Relaxed structures from a DFT study of Ru on Rh's site at the 1/2⟨110⟩ 60° dislocation in Rh (Fm-3m)

They can include metastable forms and reference structures, such as a clean host or a free molecule. Learned potentials proposed many of the starting structures, and made any amorphous part.

The defect in the dipole's cell (Rh629Ru), relaxed in PBEsol with the first 423 atoms held:
630
Lattice="40.6923 0 -0.6684 1.2043 26.2167 0.6924 0 0 8.0214" pbc="T T T"
Rh 19.523 1.009 -0.283
Rh 39.639 9.877 -0.299
Rh 25.884 3.016 -0.175
Rh 21.156 3.115 -0.21
Rh 22.783 5.244 -0.15
Rh 38.204 7.618 -0.202
Rh 35.098 9.699 -0.171
Rh 36.579 11.949 -0.233
Rh 33.828 0.95 -0.06
Rh 30.61 3.037 -0.112
Rh 35.337 3.162 -0.056
Rh 27.461 5.187 -0.125
Rh 32.133 5.243 -0.098
Rh 36.815 5.379 -0.078
Rh 24.398 7.395 -0.107
Rh 29.011 7.377 -0.102
Rh 19.806 7.525 -0.113
Rh 33.62 7.463 -0.122
Rh 38.6 1.124 0.007
Rh 40.088 3.338 0.003
Rh 2.021 7.829 0.24
Rh 0.868 5.543 0.703
Rh 38.303 25.131 0.701
Rh 2.701 1.299 0.774
Rh 40.088 20.876 0.786
Rh 41.566 23.092 0.764
Rh 7.524 1.367 0.937
Rh 4.237 3.482 0.891
Rh 40.325 14.306 0.942
Rh 38.699 18.637 0.91
Rh 17.13 1.117 1.041
Rh 12.33 1.321 1.006
Rh 9.119 3.534 1.036
Rh 40.47 7.722 1.049
Rh 38.845 12.043 1.031
Rh 23.523 3.05 1.142
Rh 18.78 3.206 1.115
Rh 13.991 3.427 1.091
Rh 5.761 5.64 1.101
Rh 37.373 9.78 1.11
Rh 28.246 3.013 1.191
Rh 25.124 5.201 1.198
Rh 29.797 5.202 1.227
Rh 20.435 5.313 1.179
Rh 34.471 5.305 1.249
Rh 15.682 5.508 1.171
Rh 10.679 5.668 1.161
Rh 22.096 7.448 1.227
Rh 26.704 7.371 1.234
Rh 31.317 7.41 1.23
Rh 35.918 7.533 1.186
Rh 17.535 7.624 1.223
Rh 13.092 7.872 1.235
Rh 36.211 1.033 1.312
Rh 32.972 3.09 1.255
Rh 37.709 3.246 1.306
Rh 39.172 5.462 1.281
Rh 8.712 7.89 1.279
Rh 19.139 9.757 1.275
Rh 14.644 9.988 1.295
Rh 10.167 10.113 1.344
Rh 16.198 12.118 1.341
Rh 4.257 7.856 1.431
Rh 5.706 10.07 1.444
Rh 7.198 12.293 1.428
Rh 11.697 12.292 1.371
Rh 13.247 14.443 1.402
Rh 8.709 14.504 1.432
Rh 14.805 16.59 1.442
Rh 2.382 25.305 1.436
Rh 2.685 12.212 1.54
Rh 4.172 14.444 1.496
Rh 1.112 16.556 1.548
Rh 5.676 16.668 1.478
Rh 10.244 16.691 1.451
Rh 16.405 18.732 1.489
Rh 2.59 18.792 1.498
Rh 7.199 18.879 1.478
Rh 11.812 18.861 1.483
Rh 4.077 21.012 1.474
Rh 13.427 21.012 1.526
Rh 8.749 21.069 1.501
Rh 5.6 23.218 1.488
Rh 7.151 25.407 1.544
Rh 1.209 9.975 1.613
Rh 15.054 23.141 1.586
Rh 10.326 23.24 1.551
Rh 11.919 25.398 1.622
Rh 16.687 25.248 1.658
Rh 35.906 25.035 1.999
Rh 0.304 1.219 2.051
Rh 1.797 3.434 2.077
Rh 39.194 23.009 2.075
Rh 40.692 25.222 2.07
Rh 5.11 1.342 2.204
Rh 40.986 18.722 2.196
Rh 9.931 1.367 2.315
Rh 6.673 3.512 2.323
Rh 3.327 5.594 2.303
Rh 41.111 12.137 2.288
Rh 39.531 16.474 2.272
Rh 19.523 1.009 2.391
Rh 14.732 1.227 2.363
Rh 16.392 3.313 2.441
Rh 11.568 3.517 2.406
Rh 39.639 9.877 2.374
Rh 36.579 11.949 2.441
Rh 38.059 14.212 2.351
Rh 25.884 3.016 2.499
Rh 21.156 3.115 2.464
Rh 22.783 5.244 2.524
Rh 27.461 5.187 2.549
Rh 18.073 5.403 2.511
Rh 13.223 5.612 2.504
Rh 8.193 5.663 2.482
Rh 38.204 7.618 2.472
Rh 35.098 9.699 2.502
Rh 33.828 0.95 2.613
Rh 30.61 3.037 2.562
Rh 35.337 3.162 2.617
Rh 32.133 5.243 2.576
Rh 36.815 5.379 2.596
Rh 24.398 7.395 2.567
Rh 29.011 7.377 2.572
Rh 19.806 7.525 2.561
Rh 33.62 7.463 2.552
Rh 15.296 7.746 2.563
Rh 10.905 7.923 2.589
Rh 16.886 9.868 2.619
Rh 38.6 1.124 2.681
Rh 40.088 3.338 2.677
Rh 6.492 7.859 2.666
Rh 7.936 10.096 2.723
Rh 12.404 10.082 2.652
Rh 18.446 12.002 2.666
Rh 13.949 12.223 2.691
Rh 9.446 12.31 2.731
Rh 15.511 14.36 2.73
Rh 4.946 12.263 2.812
Rh 6.442 14.485 2.795
Rh 10.978 14.492 2.751
Rh 3.393 16.621 2.843
Rh 7.96 16.694 2.798
Rh 12.528 16.655 2.783
Rh 4.893 18.845 2.82
Rh 14.114 18.809 2.823
Rh 9.506 18.885 2.816
Rh 1.739 20.95 2.801
Rh 6.413 21.054 2.822
Rh 3.238 23.165 2.794
Rh 4.764 25.371 2.82
Rh 2.021 7.829 2.913
Rh 3.464 10.04 2.855
Rh 1.901 14.385 2.884
Rh 15.775 20.943 2.871
Rh 11.086 21.055 2.852
Rh 17.43 23.051 2.935
Rh 7.963 23.243 2.859
Rh 12.687 23.206 2.908
Rh 9.538 25.418 2.928
Rh 19.08 25.14 3.009
Rh 14.3 25.339 2.979
Rh 2.701 1.299 3.447
Rh 0.868 5.543 3.376
Rh 41.566 23.092 3.438
Rh 38.303 25.131 3.375
Rh 40.088 20.876 3.459
Rh 7.524 1.367 3.611
Rh 4.237 3.482 3.565
Rh 40.325 14.306 3.616
Rh 38.699 18.637 3.584
Rh 17.13 1.117 3.714
Rh 12.33 1.321 3.679
Rh 9.119 3.534 3.71
Rh 40.47 7.722 3.722
Rh 38.845 12.043 3.705
Rh 23.523 3.05 3.816
Rh 18.78 3.206 3.788
Rh 13.991 3.427 3.765
Rh 15.682 5.508 3.845
Rh 5.761 5.64 3.775
Rh 10.679 5.668 3.835
Rh 37.373 9.78 3.784
Rh 28.247 3.013 3.864
Rh 32.972 3.09 3.929
Rh 25.124 5.201 3.871
Rh 29.797 5.202 3.901
Rh 20.435 5.313 3.852
Rh 34.471 5.305 3.923
Rh 22.096 7.448 3.901
Rh 26.704 7.371 3.908
Rh 31.317 7.41 3.904
Rh 35.918 7.533 3.86
Rh 17.535 7.624 3.897
Rh 13.092 7.872 3.909
Rh 19.139 9.757 3.949
Rh 36.211 1.033 3.985
Rh 37.709 3.246 3.98
Rh 39.172 5.462 3.955
Rh 8.712 7.89 3.953
Rh 14.644 9.988 3.969
Rh 10.167 10.113 4.018
Rh 16.198 12.118 4.015
Rh 11.697 12.292 4.044
Rh 4.257 7.856 4.105
Rh 5.706 10.07 4.117
Rh 7.198 12.293 4.102
Rh 13.247 14.443 4.076
Rh 8.709 14.504 4.106
Rh 14.805 16.59 4.116
Rh 10.244 16.691 4.125
Rh 4.077 21.012 4.148
Rh 2.382 25.305 4.11
Rh 2.685 12.212 4.213
Rh 4.172 14.444 4.17
Rh 1.112 16.556 4.222
Rh 5.676 16.668 4.152
Rh 16.405 18.732 4.162
Rh 2.59 18.792 4.172
Rh 7.199 18.879 4.152
Rh 11.812 18.861 4.156
Rh 13.427 21.012 4.2
Rh 8.749 21.069 4.175
Rh 5.6 23.218 4.161
Rh 10.326 23.24 4.225
Rh 7.151 25.407 4.217
Rh 1.209 9.975 4.286
Rh 15.054 23.141 4.26
Rh 16.687 25.248 4.332
Rh 11.919 25.398 4.295
Rh 0.304 1.219 4.725
Rh 39.194 23.009 4.749
Rh 35.906 25.035 4.672
Rh 40.692 25.222 4.744
Rh 1.797 3.434 4.751
Rh 5.11 1.342 4.877
Rh 39.531 16.474 4.946
Rh 40.986 18.722 4.87
Rh 14.732 1.227 5.036
Rh 9.931 1.367 4.989
Rh 6.672 3.512 4.996
Rh 3.327 5.594 4.977
Rh 39.639 9.877 5.048
Rh 41.111 12.137 4.962
Rh 38.059 14.212 5.025
Rh 19.523 1.009 5.065
Rh 21.156 3.115 5.138
Rh 16.392 3.313 5.115
Rh 11.568 3.517 5.079
Rh 38.204 7.618 5.146
Rh 36.579 11.949 5.114
Rh 25.884 3.016 5.173
Rh 30.61 3.037 5.236
Rh 22.783 5.244 5.198
Rh 27.461 5.187 5.223
Rh 32.133 5.243 5.25
Rh 18.073 5.403 5.184
Rh 13.223 5.612 5.177
Rh 8.193 5.663 5.156
Rh 24.398 7.395 5.241
Rh 29.011 7.377 5.246
Rh 19.806 7.525 5.234
Rh 33.62 7.463 5.226
Rh 15.296 7.746 5.237
Rh 35.098 9.699 5.176
Rh 33.828 0.95 5.287
Rh 35.337 3.162 5.291
Rh 40.088 3.338 5.35
Rh 36.815 5.379 5.27
Rh 6.492 7.859 5.34
Rh 10.905 7.923 5.263
Rh 16.886 9.868 5.293
Rh 12.404 10.082 5.325
Rh 18.446 12.002 5.34
Rh 38.6 1.124 5.354
Rh 7.936 10.096 5.397
Rh 13.949 12.223 5.365
Rh 9.446 12.31 5.404
Rh 15.511 14.36 5.403
Rh 10.978 14.492 5.425
Rh 3.464 10.04 5.529
Rh 4.946 12.263 5.486
Rh 6.442 14.485 5.469
Rh 3.393 16.621 5.517
Rh 7.96 16.694 5.472
Rh 12.528 16.655 5.456
Rh 4.893 18.845 5.494
Rh 14.114 18.809 5.497
Rh 9.506 18.885 5.49
Rh 1.739 20.95 5.475
Rh 15.775 20.943 5.544
Rh 6.413 21.054 5.496
Rh 11.086 21.055 5.526
Rh 3.238 23.165 5.468
Rh 7.963 23.243 5.533
Rh 4.764 25.371 5.494
Rh 2.021 7.829 5.587
Rh 1.901 14.385 5.557
Rh 17.43 23.051 5.608
Rh 12.687 23.206 5.582
Rh 9.538 25.418 5.602
Rh 19.08 25.14 5.682
Rh 14.3 25.339 5.653
Rh 0.868 5.543 6.05
Rh 38.303 25.131 6.049
Rh 2.701 1.299 6.121
Rh 40.088 20.876 6.133
Rh 41.566 23.092 6.112
Rh 4.237 3.482 6.239
Rh 7.524 1.367 6.284
Rh 40.325 14.306 6.29
Rh 38.699 18.637 6.258
Rh 17.13 1.117 6.388
Rh 12.33 1.321 6.353
Rh 13.991 3.427 6.438
Rh 9.119 3.534 6.383
Rh 5.761 5.64 6.449
Rh 40.47 7.722 6.396
Rh 38.845 12.043 6.378
Rh 23.523 3.05 6.489
Rh 28.247 3.013 6.538
Rh 18.78 3.206 6.462
Rh 25.124 5.201 6.545
Rh 20.435 5.313 6.526
Rh 15.682 5.508 6.518
Rh 10.679 5.668 6.509
Rh 35.918 7.533 6.533
Rh 37.373 9.78 6.457
Rh 32.972 3.09 6.603
Rh 29.797 5.202 6.575
Rh 34.471 5.305 6.596
Rh 39.172 5.462 6.629
Rh 22.096 7.448 6.574
Rh 26.704 7.371 6.581
Rh 31.317 7.41 6.577
Rh 17.535 7.624 6.571
Rh 8.712 7.89 6.627
Rh 13.092 7.872 6.583
Rh 19.139 9.757 6.622
Rh 14.644 9.988 6.643
Rh 36.211 1.033 6.659
Rh 37.709 3.246 6.654
Rh 10.167 10.113 6.691
Rh 16.198 12.118 6.689
Rh 11.697 12.292 6.718
Rh 4.257 7.856 6.778
Rh 5.706 10.071 6.791
Rh 7.198 12.293 6.775
Rh 4.172 14.444 6.843
Rh 13.247 14.443 6.75
Rh 8.709 14.504 6.78
Rh 14.805 16.59 6.79
Rh 5.676 16.668 6.826
Rh 10.244 16.691 6.799
Rh 16.405 18.732 6.836
Rh 2.59 18.792 6.846
Rh 7.199 18.879 6.826
Rh 11.812 18.861 6.83
Rh 4.077 21.012 6.821
Rh 8.749 21.069 6.848
Rh 5.6 23.218 6.835
Rh 2.382 25.305 6.784
Rh 2.685 12.212 6.887
Rh 1.112 16.556 6.895
Rh 13.427 21.012 6.874
Rh 15.054 23.141 6.934
Rh 10.326 23.24 6.898
Rh 7.151 25.407 6.891
Rh 1.209 9.975 6.96
Rh 16.687 25.248 7.006
Rh 11.919 25.398 6.969
Rh 35.906 25.035 7.346
Rh 0.304 1.219 7.398
Rh 1.797 3.434 7.424
Rh 39.194 23.009 7.422
Rh 40.692 25.222 7.417
Rh 40.986 18.722 7.544
Rh 5.11 1.342 7.551
Rh 41.111 12.137 7.635
Rh 39.531 16.474 7.62
Rh 14.732 1.227 7.71
Rh 9.931 1.367 7.662
Rh 6.672 3.512 7.67
Rh 3.327 5.594 7.651
Rh 38.059 14.212 7.698
Rh 16.392 3.313 7.788
Rh 11.568 3.517 7.753
Rh 8.193 5.663 7.829
Rh 18.073 5.403 7.858
Rh 13.223 5.612 7.851
Rh 15.296 7.746 7.911
Rh 10.905 7.924 7.936
Rh 6.492 7.859 8.014
Rh 16.886 9.868 7.967
Rh 12.404 10.082 7.999
Rh 18.446 12.002 8.014
Rh 13.949 12.223 8.038
Rh 7.936 10.096 8.07
Rh 9.446 12.31 8.078
Rh 15.511 14.36 8.078
Rh 6.442 14.485 8.143
Rh 10.978 14.492 8.1
Rh 7.96 16.694 8.146
Rh 12.528 16.655 8.131
Rh 1.739 20.95 8.149
Rh 3.238 23.165 8.142
Rh 3.464 10.04 8.202
Rh 4.946 12.263 8.16
Rh 1.901 14.385 8.232
Rh 3.393 16.621 8.191
Rh 4.893 18.845 8.168
Rh 14.114 18.809 8.171
Rh 9.506 18.885 8.164
Rh 15.775 20.943 8.219
Rh 6.413 21.054 8.171
Rh 11.086 21.055 8.2
Rh 7.963 23.243 8.207
Rh 4.764 25.371 8.168
Rh 17.43 23.051 8.283
Rh 12.687 23.206 8.256
Rh 14.3 25.339 8.327
Rh 9.538 25.418 8.276
Rh 19.08 25.14 8.357
Rh 29.06 0.849 -0.168
Rh 24.292 0.858 -0.246
Rh 33.525 14.043 -0.163
Rh 25.967 9.566 -0.075
Rh 30.534 9.588 -0.102
Rh 21.407 9.668 -0.066
Rh 27.501 11.755 -0.055
Rh 32.038 11.812 -0.119
Rh 29.012 13.97 -0.05
Rh 22.963 11.811 -0.026
Rh 24.51 13.96 0.007
Rh 26.047 16.163 0.036
Rh 23.112 18.381 0.142
Ru 27.484 18.383 0.103
Rh 25.563 20.579 0.213
Rh 30.464 20.618 0.277
Rh 27.102 22.725 0.344
Rh 22.225 22.826 0.286
Rh 23.883 24.933 0.371
Rh 28.691 24.889 0.44
Rh 31.979 22.776 0.486
Rh 33.512 24.956 0.603
Rh 35.345 20.712 0.674
Rh 36.816 22.917 0.705
Rh 37.263 16.377 1.008
Rh 26.674 0.838 1.122
Rh 21.911 0.916 1.07
Rh 35.792 14.117 1.095
Rh 34.19 18.426 1.136
Rh 31.447 0.885 1.229
Rh 32.817 9.635 1.207
Rh 34.31 11.87 1.166
Rh 31.263 13.994 1.239
Rh 32.746 16.216 1.197
Rh 23.684 9.6 1.267
Rh 28.25 9.563 1.252
Rh 25.234 11.765 1.299
Rh 29.768 11.774 1.255
Rh 20.7 11.895 1.32
Rh 26.764 13.953 1.32
Rh 28.271 16.182 1.323
Rh 22.26 14.031 1.36
Rh 17.765 14.254 1.384
Rh 23.804 16.171 1.4
Rh 19.323 16.387 1.431
Rh 29.712 18.402 1.38
Rh 25.3 18.327 1.459
Rh 20.911 18.508 1.487
Rh 22.999 20.641 1.545
Rh 18.139 20.853 1.539
Rh 28.027 20.58 1.563
Rh 24.65 22.735 1.644
Rh 19.821 22.942 1.609
Rh 32.887 20.661 1.747
Rh 29.542 22.742 1.725
Rh 26.283 24.887 1.736
Rh 21.48 25.028 1.687
Rh 31.104 24.915 1.847
Rh 34.415 22.821 1.973
Rh 37.731 20.792 2.1
Rh 36.433 18.532 2.334
Rh 24.292 0.857 2.428
Rh 35.002 16.279 2.437
Rh 29.06 0.849 2.506
Rh 33.525 14.043 2.511
Rh 25.966 9.565 2.598
Rh 30.534 9.589 2.572
Rh 21.406 9.666 2.608
Rh 22.964 11.812 2.648
Rh 27.501 11.754 2.618
Rh 32.038 11.812 2.554
Rh 29.012 13.962 2.625
Rh 30.502 16.188 2.608
Rh 31.957 18.4 2.62
Rh 24.513 13.964 2.68
Rh 20.012 14.137 2.71
Rh 26.04 16.141 2.712
Rh 21.565 16.266 2.756
Rh 17.071 16.499 2.775
Rh 23.111 18.385 2.821
Rh 27.496 18.361 2.752
Rh 18.674 18.632 2.827
Rh 25.538 20.586 2.888
Rh 20.533 20.747 2.879
Rh 30.453 20.614 2.951
Rh 27.096 22.72 3.016
Rh 22.223 22.827 2.959
Rh 23.882 24.933 3.045
Rh 28.689 24.888 3.114
Rh 31.975 22.773 3.159
Rh 35.346 20.712 3.348
Rh 33.51 24.956 3.277
Rh 36.816 22.917 3.379
Rh 21.911 0.916 3.744
Rh 37.264 16.377 3.681
Rh 26.674 0.838 3.796
Rh 34.31 11.87 3.84
Rh 35.792 14.117 3.768
Rh 34.192 18.426 3.809
Rh 31.447 0.884 3.903
Rh 23.684 9.6 3.941
Rh 28.25 9.562 3.926
Rh 32.818 9.635 3.88
Rh 29.769 11.77 3.929
Rh 31.264 13.994 3.913
Rh 32.745 16.215 3.87
Rh 25.233 11.764 3.973
Rh 20.7 11.895 3.994
Rh 26.764 13.948 3.995
Rh 22.261 14.032 4.034
Rh 28.271 16.164 4.005
Rh 17.764 14.254 4.058
Rh 23.805 16.174 4.074
Rh 19.323 16.386 4.105
Rh 25.306 18.332 4.134
Rh 29.712 18.398 4.062
Rh 20.909 18.507 4.161
Rh 22.995 20.644 4.22
Rh 28.02 20.587 4.235
Rh 18.14 20.854 4.213
Rh 24.647 22.737 4.319
Rh 19.821 22.942 4.283
Rh 32.888 20.662 4.421
Rh 29.539 22.742 4.402
Rh 26.282 24.888 4.41
Rh 21.48 25.028 4.361
Rh 31.102 24.913 4.521
Rh 34.416 22.821 4.647
Rh 37.732 20.792 4.774
Rh 36.433 18.532 5.007
Rh 24.292 0.857 5.102
Rh 35.002 16.279 5.111
Rh 29.059 0.849 5.18
Rh 30.534 9.589 5.245
Rh 32.038 11.812 5.229
Rh 33.525 14.043 5.185
Rh 25.966 9.565 5.272
Rh 21.406 9.666 5.281
Rh 22.964 11.813 5.322
Rh 27.501 11.754 5.293
Rh 29.012 13.963 5.296
Rh 30.501 16.188 5.283
Rh 31.958 18.398 5.288
Rh 24.513 13.965 5.355
Rh 20.012 14.137 5.383
Rh 26.042 16.144 5.381
Rh 21.565 16.266 5.429
Rh 17.071 16.499 5.449
Rh 23.112 18.383 5.484
Rh 27.491 18.376 5.464
Rh 18.674 18.631 5.5
Rh 25.536 20.586 5.559
Rh 30.457 20.613 5.622
Rh 20.532 20.747 5.553
Rh 22.223 22.826 5.634
Rh 27.096 22.718 5.691
Rh 23.882 24.932 5.719
Rh 31.976 22.774 5.832
Rh 28.689 24.888 5.788
Rh 33.511 24.956 5.95
Rh 35.345 20.712 6.021
Rh 36.816 22.917 6.052
Rh 21.911 0.916 6.418
Rh 35.792 14.117 6.442
Rh 37.264 16.377 6.355
Rh 26.674 0.838 6.469
Rh 34.31 11.87 6.514
Rh 32.745 16.216 6.543
Rh 34.19 18.426 6.484
Rh 31.447 0.885 6.577
Rh 23.684 9.6 6.615
Rh 28.25 9.562 6.6
Rh 32.817 9.635 6.554
Rh 25.234 11.765 6.647
Rh 29.768 11.773 6.603
Rh 31.263 13.994 6.586
Rh 20.7 11.895 6.667
Rh 22.26 14.031 6.707
Rh 26.764 13.952 6.67
Rh 17.765 14.254 6.731
Rh 23.806 16.173 6.749
Rh 28.269 16.183 6.688
Rh 29.711 18.403 6.742
Rh 19.323 16.387 6.779
Rh 25.3 18.332 6.811
Rh 20.912 18.508 6.835
Rh 22.998 20.641 6.895
Rh 28.035 20.578 6.91
Rh 18.139 20.853 6.887
Rh 24.652 22.733 6.994
Rh 19.82 22.942 6.957
Rh 21.48 25.028 7.035
Rh 32.889 20.661 7.095
Rh 29.543 22.743 7.077
Rh 26.283 24.887 7.084
Rh 31.104 24.915 7.194
Rh 34.416 22.821 7.32
Rh 37.731 20.792 7.448
Rh 36.433 18.532 7.681
Rh 35.002 16.279 7.785
Rh 30.507 16.185 7.955
Rh 31.956 18.398 7.965
Rh 20.012 14.137 8.057
Rh 21.565 16.265 8.103
Rh 17.071 16.499 8.123
Rh 18.674 18.632 8.174
Rh 20.533 20.747 8.227
